Relaxed point defects in RuOsTe4 (P21212)

Each is one defect in a periodic cell, named by the atoms that it adds and removes. Nearby atoms may have rearranged, and its site needn't be the most stable one. Unless it was free, the lattice is the bulk crystal's, which may come from another functional.

One interstitial Te atom (Os8Ru8Te33, charge -1, atomic moments summing to 0.8 μB), loosely relaxed in r2SCAN+rVV10:
49
Lattice="10.6088 0 0 5.3044 -6.4182 -8.082 5.3044 6.4182 -8.082" pbc="T T T"
Ru 15.91 -0.095 -15.158
Ru 10.597 -0.018 -15.162
Te 12.043 -0.897 -13.121
Te 17.388 -0.883 -13.121
Te 9.185 0.818 -13.108
Te 14.351 0.791 -13.139
Te 14.739 -2.349 -11.157
Te 9.434 -2.365 -11.109
Os 10.592 -0.026 -11.074
Os 15.9 -0.03 -11.108
Te 11.759 2.316 -11.051
Te 17.232 2.23 -11.01
Ru 7.889 -3.237 -9.169
Ru 13.331 -3.187 -9.164
Te 14.471 -5.561 -9.112
Te 6.741 -0.865 -9.116
Te 9.137 0.882 -9.083
Te 14.42 0.853 -9.089
Te 12.077 5.529 -9.09
Te 6.793 5.558 -9.091
Te 9.139 -5.543 -9.046
Te 12.074 -0.883 -9.049
Ru 7.992 3.22 -9.034
Ru 13.227 3.193 -9.033
Te 12.158 -4.383 -7.227
Te 9.052 -2.042 -7.228
Te 6.446 -4.103 -7.108
Te 14.778 -2.334 -7.1
Ru 5.312 0.004 -7.081
Ru 10.61 0.081 -7.074
Te 6.473 2.335 -7.078
Te 14.749 4.063 -7.073
Te 11.788 2.352 -7.047
Te 9.434 4.047 -7.042
Te 10.602 -3.215 -5.338
Te 12.164 -0.805 -5.051
Os 7.935 3.186 -5.054
Os 13.274 3.222 -5.055
Os 7.779 -3.195 -5.025
Os 13.433 -3.237 -5.025
Te 6.722 -0.83 -5.024
Te 3.863 0.887 -5.044
Te 9.126 0.872 -5.041
Te 11.778 2.342 -3.072
Te 4.158 -2.336 -2.975
Os 5.308 0.014 -2.994
Os 10.613 0.025 -3.024
Te 6.485 2.344 -3.019
Te 9.285 -2.238 -2.929

One interstitial Te atom (Os8Ru8Te33, charge -3, atomic moments summing to 0.8 μB), loosely relaxed in r2SCAN+rVV10:
49
Lattice="10.6088 0 0 5.3044 -6.4182 -8.082 5.3044 6.4182 -8.082" pbc="T T T"
Ru 10.602 -0.182 -15.21
Ru 15.916 -0.039 -15.136
Te 12.115 -0.848 -13.158
Te 9.11 0.831 -13.164
Te 17.396 -0.897 -13.11
Te 14.485 0.86 -13.104
Te 9.488 -2.357 -11.164
Te 14.718 -2.375 -11.078
Os 10.634 -0.034 -11.107
Os 15.908 -0.049 -11.066
Te 17.121 2.27 -11.024
Te 11.944 2.231 -10.913
Te 14.882 4.06 -10.925
Ru 8.118 -3.245 -9.174
Te 9.186 -5.596 -9.087
Ru 13.12 -3.243 -9.129
Te 6.814 -0.914 -9.066
Te 12.03 -0.91 -9.069
Te 9.152 0.816 -9.08
Te 6.835 5.479 -9.083
Te 12.068 5.477 -9.073
Te 14.467 0.817 -9.045
Ru 8.006 3.15 -9.047
Ru 13.329 3.16 -8.959
Te 6.144 -4.26 -8.028
Te 11.717 -4.105 -7.066
Te 14.357 -2.129 -7.112
Ru 5.343 0.007 -7.062
Ru 10.598 -0.031 -7.057
Te 6.534 2.289 -7.054
Te 9.382 -2.386 -7.02
Te 11.784 2.294 -7.033
Te 9.467 4.047 -7.05
Te 14.777 3.985 -7.012
Te 5.857 -3.481 -5.539
Os 13.281 3.157 -5.055
Os 13.084 -3.238 -5.004
Te 12.025 -0.883 -5.016
Te 6.862 -0.836 -4.989
Te 3.84 0.818 -5.042
Te 9.181 0.873 -5
Os 7.978 3.218 -5.049
Os 8.227 -3.177 -4.817
Te 6.473 2.308 -3.07
Te 11.83 2.329 -3.074
Te 4.098 -2.371 -3.028
Os 5.295 -0.035 -3.02
Os 10.667 0.004 -2.98
Te 9.032 0.791 -1.012

Ru in place of one Te atom (Os8Ru9Te31, charge +2), relaxed in r2SCAN+rVV10:
48
Lattice="10.6088 0 0 5.3044 -6.4182 -8.082 5.3044 6.4182 -8.082" pbc="T T T"
Ru 10.607 -0.031 -15.148
Ru 15.921 -0.012 -15.142
Te 12.115 -0.858 -13.164
Te 9.152 0.882 -13.158
Te 17.402 -0.882 -13.129
Te 14.44 0.84 -13.119
Te 14.758 -2.371 -11.115
Te 9.448 -2.334 -11.118
Os 15.924 -0.014 -11.115
Os 10.837 0.393 -11.117
Te 17.095 2.344 -11.118
Ru 11.753 2.513 -11.125
Te 9.548 3.988 -11.127
Ru 13.18 3.137 -9.204
Te 9.121 -5.576 -9.089
Te 14.426 -5.569 -9.09
Ru 7.96 -3.216 -9.079
Ru 13.241 -3.213 -9.102
Te 6.799 -0.881 -9.106
Te 12.119 -0.856 -9.071
Te 14.439 0.846 -9.113
Te 9.154 0.883 -9.073
Ru 7.965 3.189 -9.099
Te 6.787 5.537 -9.106
Te 12.084 5.554 -9.093
Te 6.442 -4.096 -7.081
Te 11.761 -4.075 -7.073
Te 14.741 -2.359 -7.08
Ru 5.315 -0.007 -7.098
Ru 10.608 -0.029 -7.086
Te 6.464 2.344 -7.095
Te 11.758 2.32 -7.094
Te 9.444 4.049 -7.085
Te 14.737 4.052 -7.104
Te 9.429 -2.359 -7.05
Os 13.259 -3.226 -5.065
Te 6.772 -0.863 -5.063
Te 3.824 0.845 -5.063
Te 9.12 0.843 -5.064
Os 7.939 3.203 -5.054
Os 13.258 3.198 -5.071
Os 7.851 -3.293 -4.953
Te 12.094 -0.875 -5.045
Te 9.418 -2.382 -3.04
Os 5.317 0.018 -3.033
Os 10.591 -0.019 -3.034
Te 11.784 2.329 -3.029
Te 6.467 2.355 -3.033

Ru in place of one Te atom (Os8Ru9Te31, charge +4), loosely relaxed in r2SCAN+rVV10:
48
Lattice="10.6088 0 0 5.3044 -6.4182 -8.082 5.3044 6.4182 -8.082" pbc="T T T"
Ru 10.591 -0.022 -15.156
Ru 15.945 -0.013 -15.177
Te 12.106 -0.902 -13.227
Te 14.436 0.803 -13.219
Te 17.407 -0.851 -13.108
Te 9.171 0.895 -13.124
Te 9.488 -2.37 -11.111
Te 14.721 -2.372 -11.111
Os 15.799 0.032 -11.106
Os 10.919 0.25 -11.12
Ru 12.754 1.679 -11.129
Te 17.057 2.357 -11.104
Ru 13.21 3.171 -9.163
Te 9.129 -5.558 -9.084
Te 14.42 -5.554 -9.091
Ru 7.964 -3.2 -9.084
Ru 13.243 -3.215 -9.08
Te 6.797 -0.857 -9.121
Te 9.169 0.885 -9.12
Ru 7.981 3.213 -9.117
Te 12.101 5.537 -9.089
Te 6.786 5.574 -9.098
Te 12.108 -0.89 -9.008
Te 14.423 0.829 -9.008
Te 6.433 -4.08 -7.07
Te 11.769 -4.077 -7.062
Te 9.433 -2.36 -7.055
Te 14.752 -2.358 -7.06
Ru 5.337 -0.015 -7.057
Ru 10.591 -0.018 -7.078
Te 6.466 2.338 -7.091
Te 11.739 2.345 -7.085
Te 9.447 4.058 -7.088
Te 14.734 4.058 -7.088
Te 6.789 -0.889 -5.055
Te 12.082 -0.836 -5.052
Te 3.824 0.863 -5.067
Te 9.117 0.853 -5.054
Os 7.934 3.195 -5.062
Os 13.261 3.216 -5.055
Os 7.876 -3.278 -4.952
Os 13.284 -3.2 -5.027
Te 4.048 -2.331 -3.03
Te 9.433 -2.327 -3.022
Os 5.282 -0.072 -3.034
Os 10.597 0.021 -3.029
Te 6.479 2.312 -3.029
Te 11.785 2.359 -3.022

Ru in place of one Te atom (Os8Ru9Te31, charge -2), relaxed in r2SCAN+rVV10:
48
Lattice="10.6088 0 0 5.3044 -6.4182 -8.082 5.3044 6.4182 -8.082" pbc="T T T"
Ru 10.62 -0.002 -15.162
Ru 15.906 0 -15.163
Te 17.408 -0.85 -13.152
Te 12.091 -0.852 -13.124
Te 9.175 0.883 -13.128
Te 14.417 0.862 -13.113
Te 9.43 -2.327 -11.112
Te 14.741 -2.346 -11.113
Os 10.607 0.023 -11.117
Os 15.928 -0.007 -11.117
Te 17.11 2.349 -11.115
Ru 11.818 2.433 -11.141
Te 9.681 3.874 -11.121
Te 9.133 -5.558 -9.114
Te 14.424 -5.574 -9.09
Ru 7.945 -3.214 -9.091
Ru 13.26 -3.216 -9.104
Te 6.8 -0.849 -9.085
Te 12.093 -0.848 -9.116
Te 9.172 0.888 -9.11
Te 14.414 0.869 -9.121
Ru 7.967 3.196 -9.092
Ru 13.228 3.212 -9.128
Te 6.799 5.54 -9.108
Te 12.068 5.537 -9.098
Te 6.457 -4.071 -7.065
Te 11.772 -4.07 -7.079
Te 9.431 -2.343 -7.073
Te 14.73 -2.343 -7.085
Ru 5.296 0.003 -7.076
Ru 10.62 -0.003 -7.081
Te 11.769 2.345 -7.101
Te 6.464 2.353 -7.082
Te 9.43 4.071 -7.078
Te 14.737 4.075 -7.086
Os 13.268 -3.224 -5.064
Te 6.758 -0.874 -5.058
Te 9.121 0.841 -5.068
Os 7.956 3.202 -5.051
Os 13.251 3.202 -5.06
Os 7.908 -3.219 -5.016
Te 12.099 -0.88 -5.047
Te 3.827 0.857 -5.041
Te 9.39 -2.368 -3.029
Os 5.325 0.008 -3.033
Os 10.597 -0.016 -3.037
Te 11.77 2.34 -3.032
Te 6.458 2.355 -3.032

Ru in place of one Te atom (Os8Ru9Te31, charge +1, atomic moments summing to 1 μB), loosely relaxed in r2SCAN+rVV10:
48
Lattice="10.6088 0 0 5.3044 -6.4182 -8.082 5.3044 6.4182 -8.082" pbc="T T T"
Ru 10.616 -0.022 -15.158
Ru 15.926 0.003 -15.153
Te 12.118 -0.852 -13.154
Te 9.16 0.877 -13.15
Te 17.408 -0.864 -13.137
Te 14.439 0.839 -13.131
Te 14.755 -2.361 -11.12
Te 9.46 -2.341 -11.119
Os 15.922 -0.009 -11.117
Os 10.758 0.235 -11.117
Te 17.092 2.347 -11.115
Ru 11.77 2.491 -11.123
Te 9.585 3.962 -11.129
Ru 13.174 3.135 -9.199
Te 9.115 -5.57 -9.094
Te 14.422 -5.577 -9.09
Ru 7.951 -3.212 -9.081
Ru 13.258 -3.21 -9.097
Te 6.804 -0.864 -9.102
Te 12.122 -0.846 -9.079
Te 14.441 0.846 -9.102
Te 9.16 0.88 -9.082
Ru 7.966 3.186 -9.098
Te 6.788 5.529 -9.112
Te 12.078 5.549 -9.099
Te 6.445 -4.088 -7.07
Te 11.763 -4.058 -7.076
Te 9.425 -2.348 -7.06
Te 14.742 -2.347 -7.071
Ru 5.319 0.004 -7.087
Ru 10.615 -0.02 -7.075
Te 11.752 2.333 -7.098
Te 6.462 2.359 -7.096
Te 9.436 4.07 -7.087
Te 14.733 4.065 -7.104
Os 13.258 -3.234 -5.065
Te 6.77 -0.863 -5.057
Te 9.118 0.838 -5.061
Te 3.817 0.852 -5.059
Os 7.948 3.202 -5.06
Os 13.253 3.205 -5.076
Os 7.858 -3.287 -4.952
Te 12.096 -0.885 -5.039
Te 9.409 -2.381 -3.033
Os 5.309 0.022 -3.034
Os 10.591 -0.016 -3.034
Te 11.782 2.335 -3.034
Te 6.48 2.357 -3.03

Ru in place of one Te atom (Os8Ru9Te31, charge -1, atomic moments summing to 1 μB), relaxed in r2SCAN+rVV10:
48
Lattice="10.6088 0 0 5.3044 -6.4182 -8.082 5.3044 6.4182 -8.082" pbc="T T T"
Ru 10.62 -0.005 -15.163
Ru 15.909 0.003 -15.161
Te 17.409 -0.856 -13.149
Te 12.094 -0.847 -13.124
Te 14.42 0.848 -13.117
Te 9.168 0.876 -13.132
Te 9.436 -2.324 -11.115
Te 14.743 -2.35 -11.113
Os 10.622 0.046 -11.117
Os 15.926 -0.01 -11.117
Te 17.104 2.345 -11.114
Ru 11.851 2.483 -11.126
Te 9.646 3.903 -11.122
Ru 13.21 3.187 -9.159
Te 9.125 -5.565 -9.111
Te 14.422 -5.574 -9.091
Ru 7.948 -3.215 -9.085
Ru 13.257 -3.213 -9.099
Te 6.802 -0.854 -9.089
Te 12.094 -0.847 -9.115
Te 9.166 0.88 -9.105
Te 14.416 0.854 -9.121
Ru 7.963 3.189 -9.091
Te 6.797 5.537 -9.108
Te 12.07 5.545 -9.098
Te 6.454 -4.075 -7.062
Te 11.771 -4.068 -7.074
Te 9.439 -2.346 -7.077
Te 14.733 -2.345 -7.08
Ru 5.3 0.004 -7.081
Ru 10.618 -0.007 -7.077
Te 11.761 2.342 -7.103
Te 6.465 2.353 -7.084
Te 9.431 4.072 -7.082
Te 14.744 4.074 -7.086
Os 13.264 -3.229 -5.065
Te 6.764 -0.866 -5.061
Te 9.121 0.843 -5.065
Os 7.954 3.206 -5.054
Os 13.253 3.201 -5.069
Os 7.895 -3.238 -4.99
Te 12.099 -0.881 -5.045
Te 3.823 0.853 -5.047
Te 9.408 -2.369 -3.032
Os 5.319 0.013 -3.036
Os 10.599 -0.013 -3.035
Te 11.774 2.343 -3.033
Te 6.459 2.363 -3.031

Os in place of one Te atom (Os9Ru8Te31, charge +2), loosely relaxed in r2SCAN+rVV10:
48
Lattice="10.6088 0 0 5.3044 -6.4182 -8.082 5.3044 6.4182 -8.082" pbc="T T T"
Ru 10.613 -0.027 -15.151
Ru 15.921 -0.011 -15.144
Te 12.116 -0.859 -13.159
Te 9.158 0.884 -13.16
Te 17.407 -0.873 -13.13
Te 14.438 0.834 -13.125
Te 14.76 -2.374 -11.119
Te 9.455 -2.342 -11.117
Os 15.92 -0.015 -11.117
Os 10.826 0.359 -11.112
Te 17.097 2.338 -11.12
Os 11.743 2.508 -11.127
Te 9.534 3.993 -11.125
Ru 13.158 3.121 -9.229
Te 9.122 -5.567 -9.085
Te 14.425 -5.576 -9.089
Ru 7.955 -3.214 -9.079
Ru 13.249 -3.215 -9.102
Te 6.799 -0.875 -9.108
Te 12.118 -0.862 -9.068
Te 14.438 0.833 -9.107
Te 9.153 0.885 -9.07
Ru 7.959 3.192 -9.1
Te 6.792 5.543 -9.104
Te 12.079 5.554 -9.096
Te 6.446 -4.095 -7.076
Te 11.768 -4.077 -7.075
Te 9.438 -2.361 -7.059
Te 14.745 -2.361 -7.077
Ru 5.316 -0.008 -7.093
Ru 10.608 -0.025 -7.083
Te 6.462 2.345 -7.094
Te 11.754 2.323 -7.09
Te 9.441 4.052 -7.089
Te 14.74 4.057 -7.108
Os 13.259 -3.225 -5.065
Te 6.776 -0.849 -5.054
Te 9.127 0.85 -5.06
Te 3.822 0.852 -5.064
Os 7.94 3.204 -5.057
Os 13.261 3.205 -5.077
Te 12.096 -0.872 -5.048
Os 7.841 -3.293 -4.928
Te 9.431 -2.378 -3.032
Os 5.306 0.021 -3.032
Os 10.594 -0.017 -3.033
Te 11.788 2.331 -3.037
Te 6.476 2.351 -3.033

Os in place of one Te atom (Os9Ru8Te31, charge -2), loosely relaxed in r2SCAN+rVV10:
48
Lattice="10.6088 0 0 5.3044 -6.4182 -8.082 5.3044 6.4182 -8.082" pbc="T T T"
Ru 10.621 -0.003 -15.166
Ru 15.908 0.002 -15.165
Te 17.407 -0.854 -13.153
Te 12.094 -0.858 -13.128
Te 9.174 0.879 -13.133
Te 14.425 0.862 -13.114
Te 9.428 -2.315 -11.11
Te 14.741 -2.343 -11.115
Os 10.626 0.044 -11.119
Os 15.936 -0.005 -11.118
Os 11.798 2.435 -11.144
Te 17.109 2.353 -11.115
Te 9.664 3.881 -11.117
Te 9.129 -5.564 -9.115
Te 14.424 -5.574 -9.092
Ru 7.948 -3.217 -9.087
Ru 13.265 -3.214 -9.104
Te 6.801 -0.854 -9.084
Te 12.098 -0.849 -9.116
Te 9.171 0.886 -9.109
Te 14.424 0.865 -9.12
Ru 7.965 3.193 -9.09
Ru 13.22 3.206 -9.137
Te 6.796 5.534 -9.112
Te 12.067 5.533 -9.103
Te 6.458 -4.074 -7.063
Te 11.773 -4.067 -7.087
Te 9.431 -2.339 -7.07
Te 14.734 -2.344 -7.083
Ru 5.298 0.002 -7.075
Ru 10.622 -0.001 -7.081
Te 11.767 2.348 -7.099
Te 6.462 2.354 -7.076
Te 9.43 4.073 -7.08
Te 14.736 4.078 -7.086
Os 13.268 -3.228 -5.065
Te 6.758 -0.873 -5.054
Te 9.12 0.837 -5.071
Os 7.958 3.198 -5.05
Os 13.254 3.201 -5.06
Os 7.895 -3.23 -4.995
Te 12.098 -0.886 -5.048
Te 3.824 0.854 -5.041
Te 9.396 -2.363 -3.025
Os 5.323 0.011 -3.034
Os 10.597 -0.012 -3.039
Te 11.769 2.345 -3.031
Te 6.457 2.361 -3.031

Os in place of one Te atom (Os9Ru8Te31, charge +1, atomic moments summing to 1 μB), relaxed in r2SCAN+rVV10:
48
Lattice="10.6088 0 0 5.3044 -6.4182 -8.082 5.3044 6.4182 -8.082" pbc="T T T"
Ru 10.613 -0.016 -15.16
Ru 15.923 -0.005 -15.154
Te 12.112 -0.848 -13.152
Te 9.158 0.883 -13.151
Te 17.415 -0.866 -13.14
Te 14.442 0.828 -13.131
Te 14.754 -2.363 -11.113
Te 9.455 -2.322 -11.114
Os 15.929 -0.015 -11.118
Os 10.759 0.241 -11.117
Te 17.099 2.339 -11.118
Os 11.764 2.51 -11.119
Te 9.566 3.974 -11.124
Ru 13.162 3.121 -9.213
Te 9.124 -5.566 -9.098
Te 14.42 -5.576 -9.093
Ru 7.955 -3.214 -9.081
Ru 13.248 -3.212 -9.1
Te 6.81 -0.865 -9.102
Te 12.114 -0.847 -9.085
Te 14.441 0.832 -9.105
Te 9.158 0.887 -9.086
Ru 7.958 3.192 -9.094
Te 6.792 5.542 -9.107
Te 12.078 5.547 -9.099
Te 6.447 -4.088 -7.072
Te 11.767 -4.07 -7.072
Te 9.434 -2.354 -7.063
Te 14.741 -2.353 -7.079
Ru 5.318 -0.003 -7.089
Ru 10.609 -0.018 -7.079
Te 11.755 2.327 -7.088
Te 6.465 2.351 -7.088
Te 9.439 4.06 -7.085
Te 14.742 4.066 -7.098
Os 13.259 -3.224 -5.066
Te 6.774 -0.863 -5.06
Te 9.12 0.844 -5.061
Te 3.823 0.852 -5.06
Os 7.947 3.207 -5.054
Os 13.261 3.204 -5.073
Te 12.095 -0.875 -5.048
Os 7.848 -3.3 -4.933
Te 9.422 -2.382 -3.03
Os 5.314 0.019 -3.036
Os 10.593 -0.015 -3.035
Te 11.783 2.337 -3.034
Te 6.465 2.364 -3.033

Os in place of one Te atom (Os9Ru8Te31, charge -1, atomic moments summing to 1 μB), loosely relaxed in r2SCAN+rVV10:
48
Lattice="10.6088 0 0 5.3044 -6.4182 -8.082 5.3044 6.4182 -8.082" pbc="T T T"
Ru 10.619 -0.006 -15.163
Ru 15.911 0.001 -15.163
Te 17.411 -0.857 -13.15
Te 12.096 -0.847 -13.125
Te 14.428 0.844 -13.119
Te 9.167 0.878 -13.136
Te 9.436 -2.311 -11.115
Te 14.743 -2.35 -11.112
Os 15.932 -0.011 -11.117
Os 10.637 0.069 -11.117
Te 17.106 2.344 -11.115
Os 11.824 2.487 -11.127
Te 9.63 3.909 -11.12
Ru 13.2 3.177 -9.172
Te 9.126 -5.565 -9.111
Te 14.422 -5.575 -9.091
Ru 7.951 -3.215 -9.087
Ru 13.257 -3.214 -9.101
Te 6.804 -0.856 -9.088
Te 12.096 -0.848 -9.115
Te 9.165 0.882 -9.102
Te 14.424 0.852 -9.118
Ru 7.962 3.191 -9.09
Te 6.797 5.538 -9.107
Te 12.071 5.543 -9.102
Te 6.454 -4.078 -7.067
Te 11.772 -4.07 -7.077
Te 9.443 -2.346 -7.08
Te 14.734 -2.345 -7.082
Ru 5.303 0.003 -7.078
Ru 10.618 -0.006 -7.077
Te 11.762 2.34 -7.1
Te 6.466 2.352 -7.08
Te 9.432 4.07 -7.08
Te 14.747 4.073 -7.084
Os 13.263 -3.227 -5.067
Te 6.765 -0.868 -5.056
Te 9.121 0.843 -5.065
Os 7.953 3.205 -5.051
Os 13.255 3.2 -5.068
Os 7.885 -3.251 -4.976
Te 12.099 -0.879 -5.047
Te 3.824 0.853 -5.046
Te 9.415 -2.369 -3.031
Os 5.317 0.011 -3.035
Os 10.598 -0.013 -3.035
Te 11.774 2.343 -3.033
Te 6.454 2.365 -3.031

Te in place of one Ru atom (Os8Ru7Te33, charge +2), loosely relaxed in r2SCAN+rVV10:
48
Lattice="10.6088 0 0 5.3044 -6.4182 -8.082 5.3044 6.4182 -8.082" pbc="T T T"
Te 10.612 -0.002 -15.168
Ru 15.917 -0.003 -15.155
Te 17.368 -0.892 -13.143
Te 14.468 0.894 -13.144
Te 12.236 -0.908 -12.933
Te 8.992 0.909 -12.932
Te 9.445 -2.357 -11.127
Te 14.77 -2.357 -11.1
Os 10.615 0 -11.08
Os 15.916 -0.002 -11.117
Te 17.069 2.349 -11.093
Te 11.777 2.361 -11.127
Te 9.157 -5.531 -9.078
Ru 7.99 -3.18 -9.102
Ru 13.242 -3.179 -9.106
Te 12.082 -0.852 -9.071
Te 6.795 -0.845 -9.108
Te 9.138 0.849 -9.078
Te 14.426 0.84 -9.111
Ru 7.986 3.18 -9.103
Ru 13.237 3.177 -9.101
Te 12.059 5.523 -9.085
Te 11.776 -4.063 -7.084
Te 6.526 -3.841 -7.086
Te 9.475 -2.338 -7.08
Te 14.687 -2.303 -7.072
Ru 5.305 -0.002 -7.077
Ru 10.607 0.001 -7.077
Te 6.539 2.296 -7.076
Te 11.75 2.334 -7.08
Te 14.7 3.832 -7.081
Te 9.448 4.057 -7.075
Te 12.075 -0.849 -5.074
Te 9.137 0.844 -5.074
Os 7.986 -3.178 -5.05
Os 13.23 -3.184 -5.042
Te 6.788 -0.841 -5.038
Te 3.817 0.838 -5.041
Os 7.985 3.18 -5.039
Os 13.234 3.177 -5.046
Os 10.605 -0.003 -3.066
Te 9.443 -2.362 -3.018
Te 4.146 -2.35 -3.045
Os 5.301 0 -3.027
Te 6.465 2.347 -3.039
Te 11.785 2.348 -3.015
Te 1.632 -0.916 -1.229
Te 8.975 0.91 -1.222

Te in place of one Ru atom (Os8Ru7Te33, charge +4), loosely relaxed in r2SCAN+rVV10:
48
Lattice="10.6088 0 0 5.3044 -6.4182 -8.082 5.3044 6.4182 -8.082" pbc="T T T"
Te 10.613 -0.003 -15.159
Ru 15.917 -0.002 -15.157
Te 17.359 -0.898 -13.148
Te 14.475 0.897 -13.149
Te 12.232 -0.899 -12.891
Te 8.993 0.899 -12.893
Te 9.448 -2.36 -11.121
Te 14.771 -2.358 -11.102
Os 10.611 0 -11.104
Os 15.916 -0.003 -11.123
Te 11.772 2.361 -11.119
Te 17.064 2.35 -11.099
Te 9.165 -5.525 -9.076
Ru 7.984 -3.184 -9.11
Ru 13.259 -3.208 -9.103
Te 12.088 -0.865 -9.064
Te 6.798 -0.842 -9.113
Te 14.425 0.836 -9.114
Te 9.134 0.861 -9.064
Ru 7.969 3.208 -9.104
Ru 13.242 3.18 -9.109
Te 12.052 5.516 -9.081
Te 11.775 -4.068 -7.08
Te 6.548 -3.848 -7.085
Te 9.475 -2.339 -7.079
Te 14.723 -2.319 -7.074
Ru 5.307 -0.001 -7.078
Ru 10.612 -0.002 -7.076
Te 6.502 2.316 -7.079
Te 11.748 2.336 -7.082
Te 14.676 3.842 -7.082
Te 9.447 4.064 -7.075
Te 12.084 -0.862 -5.08
Te 9.133 0.857 -5.086
Os 7.979 -3.183 -5.044
Os 13.252 -3.208 -5.047
Te 6.79 -0.84 -5.035
Te 3.818 0.835 -5.039
Os 7.965 3.205 -5.045
Os 13.24 3.179 -5.043
Te 4.154 -2.351 -3.044
Te 9.451 -2.366 -3.025
Os 5.303 0.001 -3.021
Os 10.604 -0.002 -3.036
Te 6.457 2.351 -3.037
Te 11.775 2.353 -3.022
Te 1.623 -0.906 -1.262
Te 8.983 0.9 -1.254

Te in place of one Ru atom (Os8Ru7Te33, charge -2), loosely relaxed in r2SCAN+rVV10:
48
Lattice="10.6088 0 0 5.3044 -6.4182 -8.082 5.3044 6.4182 -8.082" pbc="T T T"
Ru 15.951 -0.009 -15.153
Te 20.068 0.346 -15.169
Te 12.065 -0.885 -13.202
Te 17.338 -0.895 -13.094
Te 14.449 0.848 -13.118
Te 8.898 0.947 -12.585
Te 9.46 -2.363 -11.116
Te 14.732 -2.325 -11.132
Os 10.655 -0.025 -11.051
Os 15.899 -0.009 -11.078
Te 11.824 2.342 -11.117
Te 17.052 2.365 -11.045
Te 9.141 -5.568 -9.101
Ru 8.025 -3.187 -9.087
Ru 13.239 -3.151 -9.133
Te 6.815 -0.884 -9.09
Te 12.12 -0.854 -9.063
Te 14.459 0.863 -9.051
Ru 8.003 3.197 -9.095
Ru 13.258 3.21 -9.08
Te 12.038 5.522 -9.128
Te 9.17 0.859 -9.045
Te 6.758 5.538 -9.025
Te 6.588 -4.086 -7.077
Te 11.865 -4.102 -7.074
Te 9.501 -2.374 -7.071
Te 14.77 -2.396 -7.064
Ru 5.334 -0.068 -7.072
Ru 10.644 -0.002 -7.077
Te 6.606 2.21 -7.078
Te 11.798 2.35 -7.078
Te 14.815 3.977 -7.072
Te 9.452 4.072 -7.073
Te 12.122 -0.848 -5.09
Te 3.857 0.863 -5.09
Te 9.171 0.852 -5.103
Os 13.249 3.207 -5.058
Os 8.022 -3.191 -5.049
Os 13.23 -3.16 -4.996
Te 6.807 -0.885 -5.049
Os 7.998 3.196 -5.046
Os 5.287 -0.008 -3.057
Os 10.663 -0.027 -3.1
Te 6.455 2.358 -3.076
Te 9.458 -2.358 -3.021
Te 4.121 -2.323 -3.001
Te 11.828 2.34 -3.008
Te 8.878 0.965 -1.604

Te in place of one Ru atom (Os8Ru7Te33, charge +3, atomic moments summing to 0.8 μB), loosely relaxed in r2SCAN+rVV10:
48
Lattice="10.6088 0 0 5.3044 -6.4182 -8.082 5.3044 6.4182 -8.082" pbc="T T T"
Te 10.612 -0.004 -15.165
Ru 15.913 -0.001 -15.157
Te 17.359 -0.893 -13.146
Te 14.47 0.9 -13.146
Te 12.234 -0.9 -12.913
Te 8.993 0.9 -12.915
Te 9.445 -2.366 -11.123
Te 14.77 -2.358 -11.099
Os 10.61 -0.004 -11.093
Os 15.912 -0.001 -11.119
Te 17.066 2.35 -11.098
Te 11.778 2.355 -11.121
Te 9.159 -5.523 -9.08
Ru 7.982 -3.179 -9.103
Ru 13.25 -3.196 -9.105
Te 12.085 -0.861 -9.069
Te 6.797 -0.837 -9.11
Te 14.422 0.838 -9.11
Te 9.139 0.856 -9.069
Ru 7.977 3.193 -9.104
Ru 13.238 3.18 -9.103
Te 12.055 5.521 -9.083
Te 11.777 -4.067 -7.079
Te 6.535 -3.85 -7.085
Te 9.476 -2.342 -7.08
Te 14.706 -2.314 -7.075
Ru 5.304 -0.001 -7.075
Ru 10.611 -0.004 -7.076
Te 6.52 2.305 -7.076
Te 11.747 2.332 -7.082
Te 14.69 3.838 -7.083
Te 9.447 4.06 -7.077
Te 12.082 -0.858 -5.078
Te 9.142 0.856 -5.08
Os 7.978 -3.177 -5.048
Os 13.245 -3.198 -5.043
Te 6.795 -0.831 -5.035
Te 3.815 0.839 -5.037
Os 7.976 3.195 -5.043
Os 13.237 3.181 -5.049
Os 10.608 -0.004 -3.051
Te 4.153 -2.354 -3.042
Te 9.445 -2.365 -3.023
Os 5.301 0 -3.024
Te 6.463 2.347 -3.039
Te 11.781 2.353 -3.022
Te 1.629 -0.911 -1.244
Te 8.982 0.903 -1.241

Te in place of one Ru atom (Os8Ru7Te33, charge -1, atomic moments summing to 0.7 μB), loosely relaxed in r2SCAN+rVV10:
48
Lattice="10.6088 0 0 5.3044 -6.4182 -8.082 5.3044 6.4182 -8.082" pbc="T T T"
Te 20.508 0.006 -15.172
Ru 15.947 0.013 -15.147
Te 12.148 -0.863 -13.13
Te 17.353 -0.89 -13.113
Te 14.477 0.875 -13.103
Te 8.936 0.965 -12.763
Te 9.442 -2.355 -11.135
Te 14.744 -2.317 -11.116
Os 10.618 0.002 -11.088
Os 15.923 0.009 -11.084
Te 11.782 2.357 -11.132
Te 17.064 2.374 -11.05
Te 9.172 -5.542 -9.108
Ru 8.01 -3.176 -9.094
Ru 13.223 -3.139 -9.114
Te 6.797 -0.879 -9.084
Te 12.084 -0.839 -9.083
Te 14.438 0.848 -9.077
Te 9.151 0.862 -9.07
Ru 8.007 3.207 -9.098
Ru 13.211 3.179 -9.102
Te 12.049 5.527 -9.103
Te 6.843 5.552 -9.106
Te 6.579 -4.048 -7.08
Te 11.792 -4.049 -7.078
Te 14.728 -2.356 -7.066
Te 9.46 -2.34 -7.071
Ru 5.314 -0.048 -7.069
Ru 10.611 -0.007 -7.077
Te 6.618 2.233 -7.074
Te 11.744 2.335 -7.079
Te 14.715 3.774 -7.087
Te 9.45 4.092 -7.071
Te 6.792 -0.878 -5.051
Te 12.083 -0.842 -5.067
Te 3.832 0.844 -5.058
Te 9.155 0.858 -5.075
Os 8.002 -3.181 -5.043
Os 13.214 -3.162 -5.017
Os 8.001 3.21 -5.039
Os 13.216 3.18 -5.047
Os 10.63 0.003 -3.066
Te 6.476 2.358 -3.064
Te 4.122 -2.312 -3.018
Te 9.434 -2.346 -3.008
Os 5.312 0.005 -3.049
Te 11.8 2.351 -3
Te 8.928 0.994 -1.418
